Relaxed structures from a DFT study of a vacancy of W in free-standing monolayer WSi2N4

They can include metastable forms and reference structures, such as a clean host or a free molecule. Learned potentials proposed many of the starting structures, and made any amorphous part.

A slab (N144Si72W35, charge -2, net moment 2 μB), relaxed in rev-vdW-DF2:
251
Lattice="17.4433 0 0 -8.7216 15.1063 0 0 0 23" pbc="T T F"
N 1.447 0.836 8.015
N 4.356 0.838 8.007
N 7.267 0.84 8.001
N 10.176 0.84 8.001
N 13.087 0.838 8.007
N 15.996 0.835 8.014
N 0 3.37 7.966
N 2.904 3.353 8.007
N 5.813 3.356 8
N 8.722 3.357 8
N 11.631 3.356 8.001
N 14.539 3.353 8.007
N -1.454 5.879 7.995
N 1.455 5.879 7.995
N 4.361 5.873 8.001
N 7.268 5.875 8
N 10.175 5.875 8
N 13.083 5.873 8.001
N -2.907 8.392 7.997
N 0 8.395 7.993
N 2.907 8.392 7.997
N 5.815 8.393 8.001
N 8.722 8.394 8
N 11.628 8.393 8.001
N -4.357 10.907 7.994
N -1.451 10.909 7.993
N 1.452 10.909 7.993
N 4.357 10.907 7.995
N 7.27 10.915 8.007
N 10.174 10.915 8.006
N -5.803 13.421 7.965
N -2.903 13.426 7.994
N 0 13.428 7.997
N 2.903 13.426 7.995
N 5.803 13.421 7.966
N 8.721 13.435 8.015
Si 2.89 1.668 8.525
Si 5.806 1.675 8.51
Si 8.722 1.677 8.508
Si 11.637 1.675 8.51
Si 14.553 1.668 8.525
Si -1.444 4.193 8.506
Si 1.444 4.193 8.506
Si 4.354 4.191 8.511
Si 7.265 4.195 8.508
Si 10.178 4.195 8.508
Si 13.09 4.191 8.511
Si -2.905 6.713 8.508
Si 0 6.714 8.503
Si 2.905 6.713 8.508
Si 5.813 6.715 8.509
Si 8.722 6.717 8.508
Si 11.63 6.715 8.508
Si -4.361 9.234 8.507
Si -1.453 9.232 8.504
Si 1.454 9.232 8.504
Si 4.361 9.234 8.508
Si 7.269 9.24 8.51
Si 10.174 9.24 8.51
Si -2.907 11.749 8.502
Si 0 11.749 8.504
Si 2.907 11.749 8.503
Si -5.812 11.759 8.505
Si 5.812 11.759 8.506
Si 8.722 11.769 8.524
Si -4.368 14.26 8.505
Si -1.455 14.266 8.507
Si 1.455 14.266 8.507
Si 4.368 14.261 8.506
Si 0 1.684 8.555
Si -7.263 14.264 8.554
Si 7.263 14.264 8.554
N 5.811 1.678 10.248
N 8.722 1.679 10.247
N 11.633 1.678 10.249
N 0 1.798 10.249
N -1.455 4.219 10.247
N 1.455 4.219 10.248
N 4.358 4.193 10.249
N 7.267 4.196 10.247
N 10.176 4.196 10.247
N 13.085 4.193 10.249
N -2.908 6.718 10.247
N 0 6.726 10.243
N 2.908 6.718 10.247
N 5.815 6.714 10.248
N 8.722 6.715 10.247
N 11.629 6.714 10.247
N -4.358 9.229 10.246
N -1.452 9.233 10.244
N 1.452 9.233 10.244
N 4.358 9.229 10.247
N 7.27 9.235 10.249
N 10.174 9.235 10.248
N -5.795 11.737 10.247
N -2.896 11.743 10.242
N 0 11.747 10.244
N 2.897 11.743 10.243
N 5.795 11.737 10.247
N -7.165 14.207 10.248
N 7.165 14.207 10.249
N -4.34 14.257 10.247
N -1.45 14.266 10.246
N 1.45 14.266 10.247
N 4.341 14.257 10.247
N 2.881 1.664 10.26
N 14.561 1.664 10.26
N 8.722 11.779 10.26
W 5.818 -0.001 11.5
W 8.722 -0.001 11.5
W 11.626 -0.001 11.5
W -1.407 2.523 11.5
W 1.407 2.523 11.5
W 4.344 2.508 11.5
W 7.265 2.517 11.5
W 10.178 2.517 11.5
W 13.099 2.508 11.5
W -2.908 5.038 11.5
W 2.908 5.038 11.5
W 5.812 5.033 11.5
W 8.722 5.035 11.5
W 11.631 5.033 11.5
W 0 5.054 11.501
W -4.36 7.554 11.5
W -1.453 7.557 11.5
W 1.453 7.557 11.501
W 4.36 7.554 11.501
W 7.269 7.556 11.5
W 10.175 7.556 11.5
W -5.812 10.069 11.5
W -2.903 10.069 11.5
W 0 10.071 11.5
W 2.903 10.069 11.5
W 5.812 10.069 11.5
W 8.722 10.091 11.5
W -7.24 12.626 11.5
W -4.344 12.579 11.5
W -1.45 12.586 11.5
W 1.45 12.586 11.5
W 4.344 12.579 11.5
W 7.24 12.626 11.5
W -5.833 15.063 11.5
W 5.833 15.063 11.5
N 2.882 1.663 12.74
N 14.562 1.664 12.741
N 8.722 11.779 12.74
N 5.811 1.678 12.752
N 8.722 1.679 12.753
N 11.632 1.678 12.752
N 0 1.798 12.752
N -1.455 4.219 12.753
N 1.455 4.219 12.753
N 4.359 4.193 12.752
N 7.267 4.196 12.753
N 10.176 4.196 12.753
N 13.085 4.193 12.752
N -2.908 6.718 12.754
N 0 6.726 12.758
N 2.908 6.718 12.754
N 5.815 6.714 12.753
N 8.722 6.715 12.753
N 11.628 6.714 12.753
N -4.358 9.229 12.754
N -1.452 9.233 12.756
N 1.452 9.233 12.757
N 4.358 9.229 12.754
N 7.27 9.235 12.752
N 10.174 9.235 12.752
N -5.795 11.737 12.753
N -2.896 11.743 12.758
N 0 11.747 12.756
N 2.896 11.743 12.758
N 5.795 11.737 12.753
N -7.165 14.207 12.751
N 7.165 14.207 12.752
N -4.34 14.257 12.753
N -1.45 14.266 12.754
N 1.45 14.266 12.754
N 4.34 14.257 12.753
Si 0 1.684 14.446
Si -7.263 14.264 14.446
Si 7.263 14.264 14.446
Si 2.89 1.668 14.475
Si 5.806 1.675 14.49
Si 8.722 1.677 14.492
Si 11.637 1.675 14.49
Si 14.553 1.669 14.476
Si -1.444 4.194 14.495
Si 1.444 4.194 14.495
Si 4.354 4.191 14.49
Si 7.265 4.195 14.493
Si 10.178 4.195 14.493
Si 13.089 4.191 14.49
Si -2.905 6.713 14.493
Si 0 6.714 14.498
Si 2.905 6.713 14.494
Si 5.813 6.715 14.492
Si 8.722 6.717 14.493
Si 11.63 6.715 14.492
Si -4.361 9.234 14.493
Si -1.453 9.232 14.497
Si 1.453 9.232 14.497
Si 4.361 9.234 14.493
Si 7.269 9.241 14.49
Si 10.174 9.241 14.49
Si -2.907 11.749 14.498
Si 0 11.749 14.497
Si 2.907 11.749 14.498
Si -5.812 11.759 14.494
Si 5.812 11.759 14.494
Si 8.722 11.769 14.475
Si -4.368 14.261 14.494
Si -1.455 14.266 14.493
Si 1.455 14.266 14.493
Si 4.368 14.261 14.494
N 1.447 0.835 14.986
N 4.356 0.838 14.993
N 7.267 0.84 14.999
N 10.176 0.84 15
N 13.087 0.838 14.994
N 15.996 0.836 14.986
N 0 3.371 15.035
N 2.904 3.353 14.994
N 5.813 3.356 15
N 8.722 3.357 15.001
N 11.63 3.356 15
N 14.539 3.354 14.994
N -1.454 5.88 15.006
N 1.454 5.88 15.006
N 4.361 5.874 15
N 7.268 5.875 15.001
N 10.175 5.875 15.001
N 13.083 5.874 15
N -2.907 8.392 15.004
N 0 8.395 15.008
N 2.907 8.392 15.004
N 5.816 8.393 15
N 8.722 8.394 15
N 11.628 8.393 15
N -4.357 10.907 15.005
N -1.452 10.909 15.007
N 1.452 10.909 15.007
N 4.357 10.907 15.006
N 7.27 10.915 14.994
N 10.174 10.915 14.993
N -5.803 13.421 15.034
N -2.903 13.426 15.005
N 0 13.428 15.003
N 2.902 13.426 15.006
N 5.803 13.421 15.035
N 8.722 13.435 14.985
